Relaxed point defects in SrPbTe2 (I41/amd)

Each is one defect in a periodic cell, named by the atoms that it adds and removes. Nearby atoms may have rearranged, and its site needn't be the most stable one. Unless it was free, the lattice is the bulk crystal's, which may come from another functional.

One Te vacancy (Pb16Sr16Te31), relaxed in r2SCAN+rVV10:
63
Lattice="-13.1598 0 0 -13.1598 -13.1598 0 6.5799 6.5799 13.2078" pbc="T T T"
Pb -23.016 -9.875 0.008
Pb -16.463 -9.875 0.008
Te -13.16 -9.894 0.011
Te -13.16 -3.266 0.011
Pb -9.856 -3.285 0.008
Pb -3.304 -3.285 0.008
Te -16.442 -6.58 0.055
Te -9.877 -6.58 0.055
Te -9.891 0 0.063
Te -3.269 0 0.063
Sr -19.74 -9.88 3.309
Te -16.435 -9.877 3.281
Sr -13.16 -9.856 3.33
Te -9.885 -9.877 3.281
Pb -16.447 -6.58 3.311
Te -13.16 -6.58 3.343
Pb -9.873 -6.58 3.311
Te -6.58 -6.58 3.347
Te -16.435 -3.283 3.281
Sr -13.16 -3.304 3.33
Te -9.885 -3.283 3.281
Sr -6.58 -3.28 3.309
Te -6.58 0 3.316
Pb -9.921 0 3.384
Pb -3.239 0 3.384
Pb 0 0 6.016
Te -16.45 -6.58 6.576
Pb -13.16 -6.58 6.608
Te -9.869 -6.58 6.576
Pb -6.58 -6.58 6.584
Sr -16.443 -3.29 6.623
Te -13.16 -3.25 6.633
Sr -9.877 -3.29 6.623
Te -9.888 0 6.562
Pb -6.58 0 6.581
Te -3.271 0 6.562
Sr -3.283 3.29 6.623
Te 0 3.25 6.633
Sr 3.283 3.29 6.623
Te -6.58 -3.287 6.658
Te -6.58 3.287 6.658
Sr -16.434 -6.58 9.919
Te -13.16 -6.58 9.861
Sr -9.885 -6.58 9.919
Te -6.58 -6.58 9.853
Pb -6.58 -3.28 9.904
Pb -13.16 -3.211 9.9
Sr -9.899 0 9.914
Te -6.58 0 9.862
Sr -3.26 0 9.914
Te 0 0 9.899
Pb 0 3.211 9.9
Pb -6.58 3.28 9.904
Te -9.864 -3.289 9.961
Te -3.296 -3.289 9.961
Te -9.864 3.289 9.961
Te -3.296 3.289 9.961
Sr -6.58 -6.58 13.114
Sr -13.16 -6.58 13.196
Te -13.16 -3.295 13.184
Sr -6.58 0 13.203
Sr 0 0 13.197
Te 0 3.295 13.184
